Relaxed structures: V2CS

In V2CS, one V atom in 16 was replaced by Mg, Cr or Zr. All runs used one cell of 32 atoms, in which the atoms and the lattice relaxed.

V2CS (P63/mmc), relaxed in PBEsol:
{"group": "P6_3/mmc", "cell": {"a": 3.074, "c": 10.658}, "sites": [["C", "2a", 0, 0, 0], ["S", "2c", "1/3", "2/3", 0.25], ["V", "4f", "1/3", "2/3", 0.595]]}

Mg substituting for V in V2CS (P63/mmc), 1 in 16, relaxed in PBEsol:
{"group": "P3m1", "cell": {"a": 6.188, "c": 10.653}, "sites": [["C", "1b", "1/3", "2/3", 0.0022], ["C", "1b", "1/3", "2/3", 0.5004], ["C", "3d", 0.3332, 0.1666, 0.0011], ["C", "3d", 0.3368, 0.1684, 0.4962], ["Mg", "1a", 0, 0, 0.6066], ["S", "1a", 0, 0, 0.251], ["S", "1c", "2/3", "1/3", 0.7494], ["S", "3d", 0.0013, 0.5007, 0.2486], ["S", "3d", 0.1701, 0.3403, 0.7551], ["V", "1a", 0, 0, 0.9061], ["V", "1c", "2/3", "1/3", 0.0954], ["V", "1c", "2/3", "1/3", 0.3983], ["V", "3d", 0.0006, 0.5003, 0.9078], ["V", "3d", 0.1653, 0.3306, 0.0955], ["V", "3d", 0.1663, 0.3326, 0.4027], ["V", "3d", 0.503, 0.0059, 0.5897]]}

Mg substituting for V in V2CS (P63/mmc), 1 in 16, relaxed in HSE06:
{"group": "P3m1", "cell": {"a": 6.299, "c": 10.454}, "sites": [["C", "1b", "1/3", "2/3", 0.0046], ["C", "1b", "1/3", "2/3", 0.5026], ["C", "3d", 0.3334, 0.1667, 0.4948], ["C", "3d", 0.3336, 0.1668, 0.0002], ["Mg", "1a", 0, 0, 0.6103], ["S", "1a", 0, 0, 0.2508], ["S", "1c", "2/3", "1/3", 0.7482], ["S", "3d", 0.0003, 0.5001, 0.2483], ["S", "3d", 0.1708, 0.3417, 0.7565], ["V", "1a", 0, 0, 0.9114], ["V", "1c", "2/3", "1/3", 0.087], ["V", "1c", "2/3", "1/3", 0.4034], ["V", "3d", 0.0046, 0.5023, 0.9133], ["V", "3d", 0.1643, 0.3286, 0.0893], ["V", "3d", 0.1692, 0.3383, 0.4065], ["V", "3d", 0.5025, 0.0049, 0.5851]]}

Cr substituting for V in V2CS (P63/mmc), 1 in 16, spin-polarized, relaxed in PBEsol:
{"group": "P3m1", "cell": {"a": 6.143, "c": 10.647}, "sites": [["C", "1b", "1/3", "2/3", 0.0009], ["C", "1b", "1/3", "2/3", 0.5017], ["C", "3d", 0.3308, 0.1654, 0.5009], ["C", "3d", 0.3337, 0.1669, 0.9997], ["Cr", "1a", 0, 0, 0.5881], ["S", "1a", 0, 0, 0.25], ["S", "1c", "2/3", "1/3", 0.7494], ["S", "3d", 0.1648, 0.3296, 0.75], ["S", "3d", 0.5003, 0.0006, 0.2507], ["V", "1a", 0, 0, 0.9053], ["V", "1c", "2/3", "1/3", 0.0942], ["V", "1c", "2/3", "1/3", 0.4048], ["V", "3d", 0.0026, 0.5013, 0.9043], ["V", "3d", 0.1662, 0.3324, 0.0954], ["V", "3d", 0.1673, 0.3346, 0.4054], ["V", "3d", 0.5007, 0.0015, 0.5954]]}

Zr substituting for V in V2CS (P63/mmc), 1 in 16, relaxed in PBEsol:
{"group": "P3m1", "cell": {"a": 6.197, "c": 10.753}, "sites": [["C", "1b", "1/3", "2/3", 0.0028], ["C", "1b", "1/3", "2/3", 0.5011], ["C", "3d", 0.333, 0.1665, 0.0019], ["C", "3d", 0.3441, 0.172, 0.4914], ["S", "1a", 0, 0, 0.2498], ["S", "1c", "2/3", "1/3", 0.7508], ["S", "3d", 0.0023, 0.5012, 0.2475], ["S", "3d", 0.1731, 0.3463, 0.7574], ["V", "1a", 0, 0, 0.9083], ["V", "1c", "2/3", "1/3", 0.0965], ["V", "1c", "2/3", "1/3", 0.3977], ["V", "3d", 0.1659, 0.3319, 0.0958], ["V", "3d", 0.1705, 0.3409, 0.4008], ["V", "3d", 0.5001, 0.0002, 0.9104], ["V", "3d", 0.5019, 0.0038, 0.5911], ["Zr", "1a", 0, 0, 0.6041]]}

Zr substituting for V in V2CS (P63/mmc), 1 in 16, relaxed in HSE06:
{"group": "P3m1", "cell": {"a": 6.345, "c": 10.479}, "sites": [["C", "1b", "1/3", "2/3", 0.004], ["C", "1b", "1/3", "2/3", 0.5019], ["C", "3d", 0.3336, 0.1668, 0.0014], ["C", "3d", 0.3436, 0.1718, 0.4917], ["S", "1a", 0, 0, 0.2496], ["S", "1c", "2/3", "1/3", 0.7499], ["S", "3d", 0.0013, 0.5007, 0.2468], ["S", "3d", 0.1728, 0.3456, 0.7584], ["V", "1a", 0, 0, 0.916], ["V", "1c", "2/3", "1/3", 0.0886], ["V", "1c", "2/3", "1/3", 0.4043], ["V", "3d", 0.0017, 0.5008, 0.9161], ["V", "3d", 0.1657, 0.3314, 0.0897], ["V", "3d", 0.1719, 0.3438, 0.4053], ["V", "3d", 0.5001, 0.0003, 0.5852], ["Zr", "1a", 0, 0, 0.6021]]}
